Relaxed point defects in MoW3Te8As8 (R3m)

Each is one defect in a periodic cell, named by the atoms that it adds and removes. Nearby atoms may have rearranged, and its site needn't be the most stable one. Unless it was free, the lattice is the bulk crystal's, which may come from another functional.

Mo in place of one Te atom (As24Mo4Te23W9, charge -1, atomic moments summing to 0.7 μB), loosely relaxed in r2SCAN+rVV10:
60
Lattice="-10.6756 -6.1636 0 -10.6756 6.1636 0 -3.5585 -2.0545 -11.6522" pbc="T T T"
W -14.236 -2.028 -11.603
Mo -10.643 -2.019 -11.582
W -12.485 1.046 -11.61
W -8.857 0.974 -11.645
W -16.118 1.124 -11.596
Mo -7.693 -3.745 -10.484
Te -17.73 -4.119 -9.896
Te -23.088 -1.034 -9.898
Te -10.65 2.041 -9.863
Te -14.169 -4.095 -9.839
Te -10.534 -4.142 -9.848
Te -19.555 -1.091 -9.804
Te -8.791 -1.074 -9.814
Te -12.461 -0.993 -9.814
Te -5.265 -0.998 -9.846
Te -16.095 -0.942 -9.849
Te -14.328 2.124 -9.842
As -15.996 -5.162 -6.566
As -17.802 -2.074 -6.555
As -14.252 -2.079 -6.602
As -10.67 -2.09 -6.599
As -7.101 -2.132 -6.563
As -12.472 1.038 -6.581
As -8.902 1.011 -6.624
As -12.453 -5.183 -6.52
As -21.376 -2.079 -6.521
As -19.552 1.01 -6.548
As -16.044 1.021 -6.514
As -14.239 4.09 -6.483
As -16.015 -3.104 -5.187
As -12.465 -3.082 -5.21
As -8.907 -3.098 -5.175
As -14.224 -0.039 -5.204
As -10.677 -0.023 -5.239
As -7.136 -0.032 -5.236
As -8.9 3.028 -5.184
As -21.335 -0.026 -5.143
As -17.811 -0.041 -5.141
As -3.573 -0.008 -5.122
As -12.461 3.042 -5.115
As -16.027 3.059 -5.111
Te -12.295 -5.025 -1.964
Te -16 0.859 -1.971
Te -17.796 -2.102 -1.761
Te -14.189 -2.076 -1.767
Te -10.601 -1.985 -1.774
Te -7.072 -2.027 -1.78
Te -19.515 1.041 -1.778
Te -5.366 1.051 -1.837
Te -10.721 4.104 -1.754
Te -3.621 -1.979 -1.72
Te -8.894 1.049 -1.724
Te -12.465 1.086 -1.73
W -3.386 0.278 -0.141
W -16.043 2.781 -0.109
Mo -10.68 -6.114 -0.03
W -12.352 -3.081 -0.014
W -8.829 -3.059 0
W -17.729 -0.028 -0.016
Mo -14.293 0.001 -0.01

As in place of one W atom (As25Mo3Te24W8, charge -1), relaxed in r2SCAN+rVV10:
60
Lattice="-10.6756 -6.1636 0 -10.6756 6.1636 0 -3.5585 -2.0545 -11.6522" pbc="T T T"
Te -23.129 -1.077 -9.957
Te -19.632 -1.022 -9.969
Te -17.891 -4.076 -9.858
Te -14.447 -4.073 -9.859
Te -12.455 -1.071 -9.897
Te -16.053 -1.023 -9.871
Te -8.851 -1.013 -9.886
Te -5.294 -1.008 -9.939
Te -14.204 1.99 -9.883
Te -10.687 1.988 -9.87
Te -17.674 2.088 -9.855
Te -10.447 -4.076 -9.842
As -16.038 -5.127 -6.582
As -12.446 -5.117 -6.57
As -3.585 -2.068 -6.614
As -21.344 -2.045 -6.619
As -12.462 1.004 -6.558
As -8.883 -5.125 -6.509
As -14.228 -2.053 -6.524
As -10.68 -2.066 -6.507
As -7.123 -2.062 -6.518
As -17.805 -2.033 -6.526
As -16.028 1.022 -6.51
As -8.901 1.014 -6.522
As -16.024 -3.094 -5.172
As -21.362 -0.02 -5.18
As -3.565 -0.007 -5.232
As -12.457 3.097 -5.241
As -8.923 3.087 -5.173
As -12.465 -3.097 -5.13
As -8.897 -3.082 -5.119
As -5.328 -3.074 -5.148
As -17.804 -0.003 -5.106
As -14.234 0.002 -5.147
As -10.693 0 -5.143
As -7.104 0 -5.149
Te -17.804 -2.133 -1.87
Te -14.331 -2.026 -1.873
Te -10.87 -2.023 -1.854
Te -6.892 -2.023 -1.87
Te -12.49 1.037 -1.855
Te -14.116 4.143 -1.87
Te -12.412 -5.124 -1.791
Te -19.571 0.94 -1.814
Te -16.066 1.043 -1.771
Te -8.896 0.981 -1.831
Te -5.293 1.027 -1.839
Te -10.657 4.042 -1.843
W -17.845 -0.142 -0.054
W -12.62 -3.021 -0.044
As -8.874 -2.197 -0.02
Mo -14.245 -0.012 -0.04
W -10.753 0.044 -0.035
Mo -7.049 0.027 -0.033
W -3.525 -0.011 -0.035
W -8.884 3.037 -0.04
W -12.441 3.055 -0.034
W -5.359 3.067 -0.04
W -15.832 3.164 -0.032
Mo -10.662 6.049 -0.037

As in place of one W atom (As25Mo3Te24W8, charge -3), relaxed in r2SCAN+rVV10:
60
Lattice="-10.6756 -6.1636 0 -10.6756 6.1636 0 -3.5585 -2.0545 -11.6522" pbc="T T T"
Te -19.624 -1.009 -9.964
Te -17.879 -4.072 -9.858
Te -23.134 -1.094 -9.897
Te -12.454 -1.07 -9.924
Te -16.053 -1.015 -9.877
Te -8.862 -1.003 -9.907
Te -5.304 -1.016 -9.923
Te -14.217 2.005 -9.875
Te -17.71 2.09 -9.865
Te -14.406 -4.088 -9.838
Te -10.448 -4.062 -9.786
Te -10.701 2.015 -9.842
As -12.426 -5.126 -6.661
As -14.267 4.077 -6.658
As -16.053 -5.135 -6.631
As -21.324 -2.051 -6.628
As -14.228 -2.04 -6.574
As -12.452 0.986 -6.557
As -7.125 -2.065 -6.469
As -17.815 -2.023 -6.519
As -10.664 -2.049 -6.502
As -19.545 1.03 -6.466
As -16.033 1.021 -6.49
As -8.899 0.997 -6.511
As -3.547 -0.002 -5.307
As -12.458 3.097 -5.27
As -10.72 -6.187 -5.185
As -16.01 -3.106 -5.216
As -12.474 -3.122 -5.189
As -8.917 3.072 -5.163
As -8.912 -3.083 -5.077
As -17.792 -0.014 -5.054
As -14.231 -0.012 -5.144
As -10.694 -0.001 -5.108
As -7.082 0.016 -5.124
As -15.982 3.093 -5.123
Te -17.818 -2.101 -1.876
Te -14.313 -2.027 -1.86
Te -10.854 -2.03 -1.867
Te -6.909 -2.005 -1.949
Te -14.143 4.149 -1.87
Te -12.413 -5.121 -1.795
Te -19.577 0.94 -1.824
Te -16.067 1.038 -1.77
Te -12.491 1.04 -1.846
Te -8.901 0.988 -1.8
Te -5.301 1.056 -1.816
Te -10.661 4.067 -1.846
W -16.056 -3.052 -0.031
W -12.623 -3.048 -0.027
As -8.824 -2.286 -0.026
W -17.815 -0.14 -0.036
Mo -14.245 -0.005 -0.038
W -10.766 0.027 -0.031
Mo -7.047 -0.002 -0.036
W -3.52 -0.001 -0.036
W -15.849 3.148 -0.046
W -12.448 3.07 -0.036
W -8.886 3.076 -0.034
Mo -10.69 6.051 -0.03

As in place of one W atom (As25Mo3Te24W8, charge -5), relaxed in r2SCAN+rVV10:
60
Lattice="-10.6756 -6.1636 0 -10.6756 6.1636 0 -3.5585 -2.0545 -11.6522" pbc="T T T"
Te -12.457 -1.075 -9.999
Te -19.679 -0.996 -10.008
Te -5.237 -1.01 -9.998
Te -17.933 -4.053 -9.858
Te -23.122 -1.12 -9.902
Te -16.08 -0.996 -9.885
Te -8.818 -1.003 -9.88
Te -14.467 -4.101 -9.783
Te -10.431 -4.084 -9.814
Te -14.213 1.97 -9.814
Te -10.706 1.97 -9.794
Te -17.674 2.106 -9.849
As -12.421 -5.132 -6.692
As -16.066 -5.148 -6.647
As -21.311 -2.054 -6.627
As -14.227 -2.018 -6.588
As -12.454 0.978 -6.552
As -14.272 4.075 -6.642
As -17.819 -2.02 -6.506
As -10.655 -2.046 -6.513
As -19.532 1.02 -6.479
As -16.025 1.008 -6.457
As -8.892 0.981 -6.502
As -7.105 -2.059 -6.445
As -3.548 0.014 -5.31
As -12.448 3.092 -5.265
As -10.719 -6.173 -5.185
As -15.996 -3.115 -5.23
As -12.472 -3.132 -5.217
As -8.913 3.055 -5.153
As -8.91 -3.093 -5.085
As -14.225 -0.02 -5.104
As -10.696 -0.007 -5.096
As -7.074 0.017 -5.082
As -15.97 3.086 -5.09
As -17.806 -0.023 -5.02
Te -17.816 -2.142 -1.934
Te -14.362 -2.011 -1.86
Te -10.927 -2.042 -1.923
Te -6.88 -2.015 -1.936
Te -10.656 4.029 -1.921
Te -14.107 4.163 -1.902
Te -19.575 0.943 -1.804
Te -12.515 1.057 -1.842
Te -5.264 1.057 -1.85
Te -12.355 -5.112 -1.735
Te -16.121 1.048 -1.739
Te -8.904 0.975 -1.729
W -15.803 3.201 -0.053
W -12.656 -2.974 -0.026
As -8.891 -1.987 -0.033
W -17.857 -0.247 -0.037
Mo -14.281 0.011 -0.042
W -10.854 -0.045 -0.031
Mo -6.925 -0.012 -0.037
W -3.514 -0.016 -0.042
W -12.42 3.111 -0.041
W -5.419 3.092 -0.033
W -8.896 3.156 -0.041
Mo -10.611 5.923 -0.043

As in place of one W atom (As25Mo3Te24W8, charge -7), relaxed in r2SCAN+rVV10:
60
Lattice="-10.6756 -6.1636 0 -10.6756 6.1636 0 -3.5585 -2.0545 -11.6522" pbc="T T T"
Te -19.698 -1 -10.051
Te -12.467 -1.065 -10.01
Te -5.236 -1.017 -10.003
Te -17.94 -4.041 -9.877
Te -23.124 -1.136 -9.93
Te -16.098 -0.995 -9.891
Te -8.819 -0.994 -9.894
Te -14.219 1.964 -9.868
Te -17.67 2.092 -9.873
Te -14.483 -4.086 -9.771
Te -10.42 -4.08 -9.805
Te -10.712 1.979 -9.788
As -16.07 -5.145 -6.709
As -12.423 -5.183 -6.642
As -10.683 -2.06 -6.604
As -14.262 -1.996 -6.575
As -14.188 4.013 -6.586
As -7.106 -2.099 -6.483
As -21.265 -2.033 -6.502
As -17.885 -1.887 -6.469
As -8.921 1.021 -6.492
As -12.448 1.06 -6.47
As -19.458 0.899 -6.433
As -15.99 1.012 -6.383
As -12.494 -3.136 -5.255
As -3.635 0.088 -5.28
As -15.939 -3.215 -5.222
As -7.089 -0.014 -5.162
As -10.705 -6.132 -5.12
As -8.973 -2.976 -5.107
As -5.309 -3.031 -5.086
As -10.619 -0.144 -5.083
As -14.186 -0.044 -5.07
As -8.87 3.041 -5.096
As -12.434 3.108 -5.148
As -17.758 0.005 -4.913
Te -17.806 -2.153 -1.988
Te -14.355 -2.02 -1.874
Te -10.926 -2.047 -1.931
Te -6.903 -2.015 -1.938
Te -12.516 1.038 -1.882
Te -10.653 4.022 -1.923
Te -14.115 4.168 -1.919
Te -12.367 -5.104 -1.759
Te -19.573 0.934 -1.84
Te -16.123 1.053 -1.753
Te -5.276 1.055 -1.849
Te -8.905 0.971 -1.739
W -5.143 -2.952 -0.074
W -17.865 -0.283 -0.076
Mo -14.276 0.014 -0.068
W -3.507 -0.015 -0.054
W -12.439 3.079 -0.078
W -8.859 3.163 -0.064
Mo -10.623 5.946 -0.071
W -12.652 -2.982 -0.027
As -8.904 -1.962 -0.026
W -10.877 -0.044 -0.041
Mo -6.936 -0.015 -0.034
W -5.437 3.104 -0.047

As in place of one W atom (As25Mo3Te24W8, charge -2, atomic moments summing to 0.8 μB), relaxed in r2SCAN+rVV10:
60
Lattice="-10.6756 -6.1636 0 -10.6756 6.1636 0 -3.5585 -2.0545 -11.6522" pbc="T T T"
Te -19.636 -1.008 -9.963
Te -17.882 -4.068 -9.858
Te -23.13 -1.091 -9.923
Te -12.454 -1.075 -9.911
Te -16.053 -1.018 -9.875
Te -8.854 -1.008 -9.899
Te -5.295 -1.01 -9.927
Te -14.21 1.993 -9.878
Te -10.692 1.995 -9.855
Te -17.695 2.092 -9.858
Te -14.419 -4.075 -9.827
Te -10.453 -4.057 -9.799
As -16.05 -5.132 -6.619
As -12.435 -5.125 -6.637
As -21.329 -2.055 -6.627
As -14.23 -2.044 -6.559
As -12.456 0.991 -6.557
As -14.266 4.078 -6.645
As -10.665 -2.057 -6.501
As -7.126 -2.068 -6.483
As -17.81 -2.027 -6.518
As -19.549 1.034 -6.484
As -16.032 1.019 -6.492
As -8.899 1.005 -6.509
As -3.555 -0.006 -5.288
As -12.458 3.097 -5.261
As -16.012 -3.104 -5.202
As -12.473 -3.118 -5.174
As -21.386 -0.024 -5.195
As -8.919 3.08 -5.162
As -8.907 -3.087 -5.087
As -17.799 -0.011 -5.072
As -14.231 -0.01 -5.145
As -10.694 -0.002 -5.121
As -7.088 0.009 -5.135
As -15.986 3.093 -5.13
Te -17.807 -2.122 -1.87
Te -14.317 -2.022 -1.864
Te -10.863 -2.017 -1.883
Te -6.909 -2.001 -1.934
Te -14.129 4.15 -1.871
Te -12.409 -5.117 -1.795
Te -19.575 0.95 -1.8
Te -16.076 1.044 -1.771
Te -12.492 1.04 -1.846
Te -8.899 0.98 -1.814
Te -5.295 1.044 -1.826
Te -10.659 4.049 -1.843
W -16.041 -3.077 -0.035
W -12.619 -3.032 -0.032
As -8.857 -2.244 -0.026
W -17.843 -0.145 -0.04
Mo -14.25 0.001 -0.038
W -10.761 0.027 -0.031
Mo -7.045 0.011 -0.037
W -3.519 0.002 -0.035
W -8.881 3.049 -0.036
W -12.445 3.061 -0.033
W -15.843 3.167 -0.043
Mo -10.676 6.046 -0.033

As in place of one W atom (As25Mo3Te24W8, charge -4, atomic moments summing to 0.9 μB), relaxed in r2SCAN+rVV10:
60
Lattice="-10.6756 -6.1636 0 -10.6756 6.1636 0 -3.5585 -2.0545 -11.6522" pbc="T T T"
Te -12.449 -1.096 -9.953
Te -19.66 -0.997 -9.98
Te -5.263 -1.001 -9.968
Te -23.13 -1.1 -9.891
Te -16.079 -1.002 -9.881
Te -8.828 -0.998 -9.882
Te -17.691 2.105 -9.854
Te -14.453 -4.095 -9.811
Te -10.437 -4.068 -9.803
Te -17.919 -4.05 -9.848
Te -14.21 1.97 -9.844
Te -10.709 1.988 -9.83
As -12.417 -5.129 -6.691
As -14.268 4.064 -6.667
As -16.061 -5.142 -6.649
As -21.314 -2.061 -6.637
As -14.223 -2.034 -6.586
As -12.449 0.975 -6.55
As -7.115 -2.067 -6.456
As -17.818 -2.022 -6.517
As -10.657 -2.05 -6.504
As -19.532 1.027 -6.47
As -16.029 1.017 -6.471
As -8.894 0.986 -6.498
As -3.541 -0.001 -5.334
As -12.453 3.095 -5.275
As -10.719 -6.189 -5.202
As -16.003 -3.113 -5.232
As -12.472 -3.133 -5.204
As -8.914 3.064 -5.154
As -8.909 -3.089 -5.075
As -14.226 -0.023 -5.129
As -10.693 -0.01 -5.094
As -7.071 0.015 -5.108
As -15.971 3.089 -5.107
As -17.798 -0.022 -5.036
Te -17.824 -2.128 -1.888
Te -14.35 -2.008 -1.869
Te -10.904 -2.039 -1.892
Te -6.895 -2.01 -1.933
Te -10.651 4.037 -1.876
Te -14.124 4.164 -1.883
Te -12.373 -5.108 -1.751
Te -19.575 0.948 -1.815
Te -16.103 1.048 -1.756
Te -8.899 0.96 -1.769
Te -12.513 1.054 -1.841
Te -5.269 1.062 -1.84
W -12.66 -2.984 -0.026
As -8.872 -2.082 -0.028
W -17.841 -0.186 -0.035
Mo -14.282 0.006 -0.039
W -10.82 -0.01 -0.029
Mo -6.958 0.009 -0.036
W -3.514 -0.001 -0.036
W -12.44 3.096 -0.036
W -8.893 3.075 -0.034
W -5.388 3.099 -0.03
W -15.823 3.177 -0.047
Mo -10.64 5.974 -0.029

As in place of one W atom (As25Mo3Te24W8, charge -6, atomic moments summing to 0.5 μB), relaxed in r2SCAN+rVV10:
60
Lattice="-10.6756 -6.1636 0 -10.6756 6.1636 0 -3.5585 -2.0545 -11.6522" pbc="T T T"
Te -12.461 -1.074 -9.993
Te -19.687 -0.994 -10.025
Te -5.235 -1.013 -10
Te -17.94 -4.042 -9.86
Te -23.129 -1.133 -9.93
Te -16.095 -0.995 -9.895
Te -8.815 -1 -9.881
Te -17.673 2.097 -9.868
Te -14.472 -4.091 -9.782
Te -10.422 -4.08 -9.801
Te -14.218 1.967 -9.843
Te -10.717 1.978 -9.822
As -12.415 -5.174 -6.665
As -16.061 -5.134 -6.704
As -14.249 -1.998 -6.599
As -10.664 -2.048 -6.605
As -14.221 4.039 -6.593
As -7.096 -2.091 -6.495
As -21.275 -2.04 -6.515
As -17.856 -1.949 -6.45
As -12.452 1.043 -6.505
As -8.915 1.025 -6.507
As -19.494 0.948 -6.43
As -16.014 1.008 -6.401
As -12.474 -3.125 -5.27
As -3.607 0.066 -5.296
As -15.949 -3.175 -5.229
As -7.075 -0.005 -5.164
As -12.445 3.102 -5.168
As -10.718 -6.138 -5.118
As -8.948 -3.014 -5.124
As -5.312 -3.047 -5.083
As -10.655 -0.088 -5.115
As -14.196 -0.038 -5.091
As -8.887 3.036 -5.085
As -17.786 -0.008 -4.934
Te -17.813 -2.155 -1.935
Te -14.358 -2.017 -1.873
Te -10.919 -2.049 -1.909
Te -6.897 -2.009 -1.938
Te -12.516 1.041 -1.861
Te -5.275 1.049 -1.851
Te -10.658 4.019 -1.931
Te -14.115 4.167 -1.907
Te -19.58 0.933 -1.832
Te -16.115 1.056 -1.757
Te -12.367 -5.101 -1.749
Te -8.901 0.961 -1.745
W -5.139 -2.962 -0.065
W -17.85 -0.238 -0.065
Mo -14.286 0.01 -0.057
W -12.423 3.094 -0.065
W -8.903 3.132 -0.058
Mo -10.629 5.926 -0.066
W -12.662 -2.975 -0.023
As -8.888 -2.003 -0.024
W -10.855 -0.036 -0.034
Mo -6.934 -0.011 -0.029
W -3.511 -0.008 -0.048
W -5.412 3.086 -0.039

As in place of one Mo atom (As25Mo2Te24W9, charge +1), loosely relaxed in r2SCAN+rVV10:
60
Lattice="-10.6756 -6.1636 0 -10.6756 6.1636 0 -3.5585 -2.0545 -11.6522" pbc="T T T"
W -16.036 0.839 -11.626
Te -14.264 2.008 -10.064
Te -10.708 2.057 -9.964
Te -17.828 -4.107 -9.894
Te -14.229 -4.139 -9.895
Te -10.641 -4.107 -9.88
Te -7.089 -4.087 -9.911
Te -22.902 -1.019 -9.861
Te -19.465 -1.014 -9.852
Te -16.015 -1.139 -9.832
Te -12.479 -1.07 -9.849
Te -8.997 -0.986 -9.836
Te -5.545 -0.985 -9.838
As -14.241 -2.07 -6.561
As -10.682 -2.066 -6.55
As -3.55 -2.05 -6.564
As -7.141 -2.046 -6.58
As -15.993 1.025 -6.618
As -12.469 1.061 -6.563
As -16.013 -5.13 -6.522
As -12.457 -5.143 -6.528
As -8.907 -5.135 -6.528
As -21.342 -2.051 -6.513
As -17.826 -2.068 -6.494
As -8.897 1.058 -6.522
As -16.014 -3.071 -5.153
As -12.464 -3.079 -5.166
As -8.895 -3.076 -5.164
As -17.764 0.025 -5.193
As -14.243 -0.002 -5.215
As -10.695 0 -5.199
As -7.127 -0.014 -5.172
As -3.561 -0.015 -5.157
As -16.024 3.071 -5.23
As -12.462 3.096 -5.155
As -10.682 -6.166 -5.137
As -8.929 3.078 -5.09
Te -12.669 -5.113 -1.867
Te -8.891 0.912 -1.886
Te -12.422 0.986 -1.882
Te -5.433 1.036 -1.875
Te -19.349 1.063 -1.897
Te -15.896 1.068 -1.885
Te -10.667 -2.076 -1.829
Te -7.075 -2.054 -1.833
Te -17.804 -2.038 -1.821
Te -14.256 -2.048 -1.849
Te -14.191 4.118 -1.757
Te -10.633 4.042 -1.692
W -17.601 0.065 -0.056
W -8.859 2.902 -0.1
As -10.668 -5.216 -0.04
W -12.512 -3.039 -0.037
W -8.832 -3.048 -0.038
Mo -14.209 0.004 -0.047
W -10.678 -0.003 -0.033
Mo -7.142 -0.008 -0.024
W -3.74 0.077 -0.019
W -15.991 3.059 -0.026
W -5.354 3.054 -0.049

As in place of one Mo atom (As25Mo2Te24W9, charge -1), relaxed in r2SCAN+rVV10:
60
Lattice="-10.6756 -6.1636 0 -10.6756 6.1636 0 -3.5585 -2.0545 -11.6522" pbc="T T T"
As -14.212 -7.263 -11.548
Te -14.22 2.209 -10.309
Te -10.726 2.047 -9.951
Te -17.734 2.055 -9.953
Te -17.833 -4.084 -9.871
Te -14.222 -4.122 -9.897
Te -10.625 -4.075 -9.867
Te -19.448 -0.999 -9.86
Te -15.971 -1.048 -9.892
Te -12.486 -1.044 -9.893
Te -9.011 -0.999 -9.855
Te -22.851 -0.966 -9.759
Te -5.591 -0.974 -9.764
As -7.145 -2.059 -6.59
As -3.556 -2.046 -6.574
As -16.016 1.021 -6.577
As -12.477 1.036 -6.572
As -16.005 -5.13 -6.536
As -12.459 -5.141 -6.505
As -8.915 -5.147 -6.523
As -21.344 -2.055 -6.478
As -17.793 -2.062 -6.528
As -14.24 -2.069 -6.53
As -10.69 -2.078 -6.53
As -8.91 1.047 -6.546
As -8.89 -3.085 -5.153
As -5.351 -3.074 -5.213
As -17.787 0.004 -5.163
As -14.244 0.004 -5.179
As -10.698 -0.002 -5.187
As -7.13 -0.018 -5.196
As -10.681 -6.159 -5.108
As -16.019 -3.087 -5.14
As -12.469 -3.083 -5.128
As -3.572 -0.02 -5.144
As -12.486 3.067 -5.148
As -8.882 3.069 -5.11
Te -10.671 3.888 -2.013
Te -8.906 0.948 -1.909
Te -12.441 0.951 -1.898
Te -5.422 1.044 -1.856
Te -15.916 1.054 -1.854
Te -12.595 -5.177 -1.79
Te -14.243 -2.07 -1.835
Te -10.667 -2.116 -1.793
Te -7.096 -2.066 -1.843
Te -17.788 -2.037 -1.806
Te -3.549 -2.031 -1.795
Te -19.399 0.998 -1.801
W -10.674 -0.003 -0.061
W -12.459 2.948 -0.103
W -8.879 2.947 -0.115
W -12.536 -3.062 0.001
W -8.798 -3.055 -0.002
W -17.614 0.048 -0.013
Mo -14.193 -0.01 -0.038
Mo -7.163 -0.015 -0.04
W -3.721 0.064 -0.014
W -16.006 3.076 -0.031
W -5.345 3.068 -0.033

As in place of one Mo atom (As25Mo2Te24W9, charge -3), relaxed in r2SCAN+rVV10:
60
Lattice="-10.6756 -6.1636 0 -10.6756 6.1636 0 -3.5585 -2.0545 -11.6522" pbc="T T T"
Te -17.75 2.062 -9.958
Te -10.714 2.074 -9.959
Te -17.829 -4.101 -9.89
Te -14.226 -4.143 -9.934
Te -10.639 -4.083 -9.893
Te -16.002 -1.08 -9.855
Te -12.479 -1.058 -9.853
Te -19.498 -0.997 -9.862
Te -14.237 1.989 -9.906
Te -22.908 -0.979 -9.795
Te -8.986 -0.993 -9.846
Te -5.515 -1.015 -9.825
As -16.002 -5.123 -6.574
As -14.229 -2.092 -6.557
As -7.149 -2.057 -6.629
As -16.044 1 -6.646
As -12.429 1.036 -6.615
As -14.203 4.118 -6.641
As -12.447 -5.134 -6.502
As -21.331 -2.055 -6.47
As -17.808 -2.059 -6.498
As -10.677 -2.081 -6.518
As -19.578 1.018 -6.482
As -8.916 1.057 -6.532
As -14.237 0.013 -5.261
As -16.002 3.08 -5.289
As -10.688 -0.009 -5.165
As -7.115 -0.022 -5.222
As -3.577 -0.036 -5.177
As -12.494 3.061 -5.167
As -10.685 -6.164 -5.087
As -16.01 -3.093 -5.146
As -12.469 -3.082 -5.114
As -8.864 -3.067 -5.132
As -17.767 0.01 -5.127
As -8.892 3.067 -5.068
Te -12.639 -5.119 -1.882
Te -12.447 0.978 -1.869
Te -8.919 0.988 -1.871
Te -19.368 1.077 -1.944
Te -15.927 1.062 -1.878
Te -5.421 1.052 -1.874
Te -10.674 -2.087 -1.79
Te -17.831 -2.045 -1.779
Te -14.266 -2.043 -1.834
Te -7.08 -2.023 -1.835
Te -10.677 4.03 -1.815
Te -14.186 4.122 -1.764
As -10.624 -5.314 -0.026
W -12.54 -3.078 -0.032
W -8.801 -3.077 -0.039
Mo -14.224 0.004 -0.036
W -10.684 0.019 -0.036
Mo -7.148 0.021 -0.033
W -17.629 0.06 -0.05
W -3.737 0.069 -0.029
W -12.438 2.934 -0.033
W -8.904 2.954 -0.039
W -16.003 3.068 -0.039
W -5.353 3.06 -0.04

As in place of one Mo atom (As25Mo2Te24W9, charge -2, atomic moments summing to 0.8 μB), relaxed in r2SCAN+rVV10:
60
Lattice="-10.6756 -6.1636 0 -10.6756 6.1636 0 -3.5585 -2.0545 -11.6522" pbc="T T T"
Te -17.741 2.069 -9.958
Te -10.722 2.075 -9.958
Te -17.832 -4.101 -9.888
Te -14.227 -4.146 -9.923
Te -10.636 -4.089 -9.887
Te -15.998 -1.092 -9.86
Te -12.473 -1.078 -9.863
Te -19.487 -0.996 -9.859
Te -14.233 1.992 -9.94
Te -22.912 -0.977 -9.804
Te -8.991 -0.988 -9.847
Te -5.525 -0.994 -9.81
As -16.003 -5.126 -6.56
As -14.232 -2.088 -6.555
As -7.147 -2.053 -6.62
As -16.043 1 -6.635
As -12.432 1.032 -6.616
As -14.209 4.12 -6.622
As -12.446 -5.139 -6.499
As -17.807 -2.06 -6.497
As -10.677 -2.075 -6.517
As -21.332 -2.049 -6.482
As -19.578 1.015 -6.49
As -8.912 1.055 -6.53
As -14.236 0.014 -5.253
As -16.009 3.078 -5.278
As -10.69 -0.002 -5.167
As -7.116 -0.02 -5.209
As -3.576 -0.033 -5.165
As -12.485 3.06 -5.178
As -10.682 -6.166 -5.091
As -16.008 -3.092 -5.146
As -12.468 -3.081 -5.123
As -8.868 -3.072 -5.14
As -17.768 0.01 -5.131
As -8.897 3.07 -5.082
Te -12.642 -5.103 -1.898
Te -12.448 0.962 -1.867
Te -8.91 0.969 -1.868
Te -19.37 1.078 -1.93
Te -15.918 1.063 -1.874
Te -5.424 1.056 -1.875
Te -10.675 -2.092 -1.805
Te -17.836 -2.042 -1.783
Te -14.269 -2.044 -1.835
Te -7.076 -2.034 -1.84
Te -10.675 4.025 -1.8
Te -14.183 4.128 -1.767
As -10.649 -5.293 -0.025
W -12.537 -3.073 -0.032
W -8.807 -3.067 -0.039
Mo -14.221 -0.003 -0.034
W -10.681 -0.006 -0.04
Mo -7.139 -0.003 -0.035
W -17.626 0.069 -0.047
W -3.727 0.087 -0.031
W -12.425 2.931 -0.037
W -8.919 2.95 -0.044
W -16.003 3.073 -0.036
W -5.356 3.067 -0.04

As in place of one Mo atom (As25Mo2Te24W9, charge -4, atomic moments summing to 0.9 μB), relaxed in r2SCAN+rVV10:
60
Lattice="-10.6756 -6.1636 0 -10.6756 6.1636 0 -3.5585 -2.0545 -11.6522" pbc="T T T"
Te -14.233 -4.158 -9.967
Te -17.716 2.071 -10.007
Te -10.752 2.085 -9.983
Te -17.857 -4.085 -9.903
Te -10.615 -4.08 -9.864
Te -14.238 1.978 -9.894
Te -16.008 -1.106 -9.805
Te -12.488 -1.087 -9.849
Te -22.892 -0.981 -9.803
Te -19.481 -0.979 -9.84
Te -9.018 -0.976 -9.827
Te -5.544 -1.018 -9.809
As -16.041 0.994 -6.655
As -14.196 4.115 -6.661
As -15.992 -5.12 -6.582
As -14.222 -2.101 -6.564
As -7.15 -2.063 -6.641
As -12.413 1.028 -6.623
As -12.438 -5.137 -6.506
As -21.315 -2.062 -6.474
As -17.807 -2.067 -6.483
As -10.672 -2.094 -6.512
As -19.565 1.017 -6.477
As -8.912 1.057 -6.527
As -14.229 0.007 -5.272
As -15.996 3.08 -5.301
As -10.68 -0.019 -5.159
As -7.102 -0.029 -5.231
As -3.57 -0.046 -5.187
As -12.488 3.058 -5.179
As -15.999 -3.097 -5.138
As -12.469 -3.091 -5.105
As -8.854 -3.069 -5.12
As -21.352 -0.005 -5.09
As -17.751 0.004 -5.119
As -8.897 3.057 -5.046
Te -12.673 -5.125 -1.902
Te -7.06 -2.018 -1.86
Te -12.448 0.957 -1.918
Te -8.927 0.96 -1.876
Te -19.345 1.081 -1.935
Te -15.913 1.078 -1.899
Te -5.452 1.067 -1.892
Te -10.678 -2.103 -1.754
Te -17.872 -2.032 -1.759
Te -14.291 -2.027 -1.825
Te -10.685 4.041 -1.802
Te -14.156 4.13 -1.717
As -10.643 -5.174 -0.029
W -12.59 -3.111 -0.032
W -8.731 -3.074 -0.035
Mo -14.214 0.049 -0.036
W -10.718 0.039 -0.035
Mo -7.142 0.006 -0.031
W -17.595 0.099 -0.048
W -3.77 0.129 -0.029
W -12.388 2.852 -0.034
W -8.946 2.918 -0.037
W -16.016 3.059 -0.039
W -5.39 3.056 -0.042
